Relaxed surfaces of Ba2Te2Si3O12 (P213)

Miller indices refer to the conventional cell with roughly a = 10.3 Å. A slab's termination, or an adsorbate's site, needn't be the most stable one. Unless it was free, the lattice is the bulk crystal's, which may come from another functional.

A (100) slab (8 Ba, 48 O, 12 Si and 8 Te atoms), relaxed in r2SCAN with the first 30 atoms held:
76
Lattice="10.3373 0 0 0 10.3373 0 0 0 25.6601" pbc="T T F"
O 0.589 1.254 10.878
O 4.859 0.837 10.965
O 3.104 5.629 11.248
Te 6.697 1.529 11.301
O 2.818 9.748 11.307
Si 10.099 2.432 11.584
O 7.121 5.758 11.576
Te 0.98 9.357 11.85
O 7.034 10.027 11.993
Ba 9.696 5.81 12.189
O 1.523 7.519 12.241
O 9.083 8.385 12.241
O 8.755 2.065 12.37
O 0.837 3.304 12.52
Si 2.737 6.414 12.591
O 6.006 1.865 13.14
Si 7.906 9.092 13.069
O 3.586 3.104 13.29
O 3.914 7.121 13.419
O 6.691 7.986 13.419
Ba 4.528 9.696 13.471
O 1.865 5.479 13.667
Te 6.149 6.149 13.81
Si 4.93 2.737 14.076
O 1.952 9.748 14.084
Te 1.529 3.64 14.359
O 7.986 5.758 14.353
O 8.272 9.877 14.412
O 10.027 4.331 14.695
O 5.758 3.914 14.782
O 9.49 4.24 7.821
Te 0.993 4.838 7.834
O 9.513 8.115 8.086
O 1.985 7.787 8.204
Ba 0.558 0.647 8.3
O 1.451 3.174 8.459
O 3.071 5.166 8.548
Si 0.509 7.673 8.823
O 8.597 1.886 8.851
O 3.087 0.653 9
Si 8.797 3.436 9.081
O 7.489 4.388 9.33
O 0.465 6.062 9.364
Te 3.568 6.67 9.508
O 5.425 5.927 9.626
Ba 7.365 8.065 9.671
O 4.879 8.904 9.653
Si 3.908 10.128 10.032
O 0.45 8.749 10.119
Si 6.404 4.842 10.446
O 9.709 3.627 10.485
Ba 3.052 2.912 10.55
O 5.689 3.498 10.998
O 0.52 1.671 14.662
Ba 8.22 2.257 15.11
Si 1.235 0.326 15.214
O 4.54 1.542 15.175
O 5.619 6.757 15.541
Si 9.077 5.378 15.628
O 10.048 6.601 16.007
Ba 2.197 7.441 15.989
O 0.256 9.579 16.034
Te 8.736 8.836 16.153
O 2.32 0.781 16.33
O 5.634 9.444 16.297
Si 3.628 1.733 16.579
O 8.255 4.515 16.66
O 3.429 3.282 16.81
Si 5.677 7.833 16.837
O 8.239 0.003 17.112
O 6.62 1.994 17.202
Ba 5.726 4.522 17.36
O 7.154 7.719 17.456
O 4.344 7.391 17.575
Te 6.162 0.331 17.826
O 4.321 0.929 17.839

A (110) slab (16 Ba, 96 O, 24 Si and 16 Te atoms), relaxed in r2SCAN with the first 64 atoms held:
152
Lattice="10.3373 0 0 0 14.6192 0 0 0 30.3586" pbc="T T F"
O 3.586 5.524 12.217
O 0.46 3.313 12.276
Si 0.239 11.803 12.297
O 9.5 13.081 12.252
O 4.579 3.069 12.436
Si 4.93 4.709 12.513
O 3.104 8.754 12.558
O 2.351 1.493 12.692
Ba 8.2 3.655 12.719
O 7.121 8.613 12.882
O 8.472 0.811 12.979
Te 4.189 1.386 13.352
Te 1.529 5.148 13.352
Ba 9.696 8.216 13.352
Ba 7.306 11.597 13.352
O 4.709 12.04 13.693
O 5.758 5.042 13.846
O 0.589 11.88 13.938
O 10.027 5.399 14.079
Si 2.737 8.359 14.064
O 1.865 6.937 14.163
Ba 0.641 0 14.258
O 6.423 1.797 14.316
Si 7.6 0.712 14.401
O 1.523 9.389 14.598
Te 6.149 7.31 14.738
O 3.216 14.149 14.655
O 7.986 6.65 14.845
O 7.234 13.826 14.796
O 3.646 2.409 14.928
Si 3.923 12.731 14.903
O 3.914 8.273 15.149
O 9.083 10.001 15.21
O 8.815 1.246 15.431
Si 9.092 5.543 15.456
O 2.818 11.624 15.513
O 2.065 4.448 15.563
Te 0.98 10.964 15.621
O 8.385 4.125 15.703
O 6.691 8.885 15.761
O 1.254 1.858 16.043
Si 2.432 2.943 15.957
Ba 5.81 3.655 16.1
O 7.034 11.337 16.196
Si 7.906 9.915 16.295
O 4.859 12.875 16.28
O 5.758 6.394 16.421
O 0.589 13.232 16.513
O 9.877 6.234 16.665
Te 9.357 2.269 17.007
Ba 2.137 6.677 17.007
Ba 4.528 10.058 17.007
Te 6.697 13.126 17.007
O 3.304 2.844 17.38
O 1.952 9.661 17.477
Ba 3.032 0 17.64
O 7.519 2.161 17.667
O 8.272 9.52 17.8
Si 10.099 13.565 17.845
O 9.748 0.586 17.923
O 5.629 0.342 18.082
O 4.331 5.193 18.106
Si 5.407 6.471 18.061
O 8.755 12.75 18.142
O 5.96 13.792 6.869
O 1.523 3.452 7.692
O 9.061 8.519 7.905
Ba 4.641 12.069 8.014
Si 6.861 14.434 8.002
O 6.705 1.475 8.209
O 8.413 14.068 8.154
Ba 0.402 14.616 8.321
O 9.263 2.358 8.368
O 2.11 12.508 8.657
Si 7.768 2.441 9.027
O 7.042 3.89 9.01
Te 0.453 3.732 9.101
O 4.712 5.504 9.117
O 0.908 10.105 9.135
O 0.699 5.793 9.317
Te 9.233 9.482 9.399
O 6.029 13.863 9.366
Ba 4.472 2.83 9.491
Te 6.431 5.81 9.75
Si 1.817 11.295 9.667
O 3.257 10.499 10.06
O 1.892 2.514 10.187
O 7.385 8.961 10.186
Ba 2.982 7.341 10.31
O 10.05 8.005 10.518
O 7.839 1.897 10.598
Si 10.12 6.367 10.575
O 8.771 5.608 10.921
Si 5.468 13.931 10.892
O 5.567 7.359 11.01
O 4.605 12.535 10.966
O 4.603 0.633 11.146
Te 8.609 0.012 11.241
O 1.406 11.988 11.167
O 0.239 0.809 11.272
O 6.063 4.698 11.29
Si 6.429 8.681 11.432
Si 1.231 2.067 11.621
O 5.49 10.098 11.587
O 0.882 6.247 11.846
O 6.803 13.819 11.836
Te 3.846 10.967 11.913
O 9.727 10.484 12.089
O 4.559 7.79 18.269
Te 9.014 7.307 18.445
O 1.634 4.455 18.522
O 6.051 12.027 18.512
Si 6.4 1.587 18.737
O 0.322 8.176 18.772
Si 1.26 9.593 18.927
O 5.407 2.845 19.087
Te 3.44 3.642 19.117
O 0.895 13.576 19.068
O 9.772 3.022 19.213
O 6.575 6.286 19.191
O 0.398 10.914 19.348
O 9.774 5.739 19.393
O 3.602 12.666 19.437
Si 0.3 4.343 19.467
O 2.67 1.757 19.76
O 4.881 10.269 19.84
Si 4.952 11.907 19.783
Ba 8.15 10.933 20.049
O 7.061 1.14 20.171
O 2.216 9.313 20.173
O 8.425 7.775 20.299
Te 1.262 12.464 20.609
Si 6.986 6.979 20.691
Ba 9.64 0.825 20.868
O 0.861 4.411 20.992
Te 4.064 8.792 20.959
O 5.868 12.481 21.042
O 6.077 8.169 21.224
O 9.88 12.77 21.241
Si 2.6 1.214 21.331
O 1.874 14.384 21.349
Te 5.621 14.542 21.258
O 7.279 5.766 21.701
O 4.095 1.297 21.991
Ba 5.57 3.658 22.037
O 1.536 2.18 22.15
O 3.244 4.206 22.204
Ba 9.81 6.205 22.344
Si 1.693 3.84 22.357
O 3.892 9.755 22.453
O 6.692 0.202 22.667
O 0.792 4.482 23.489
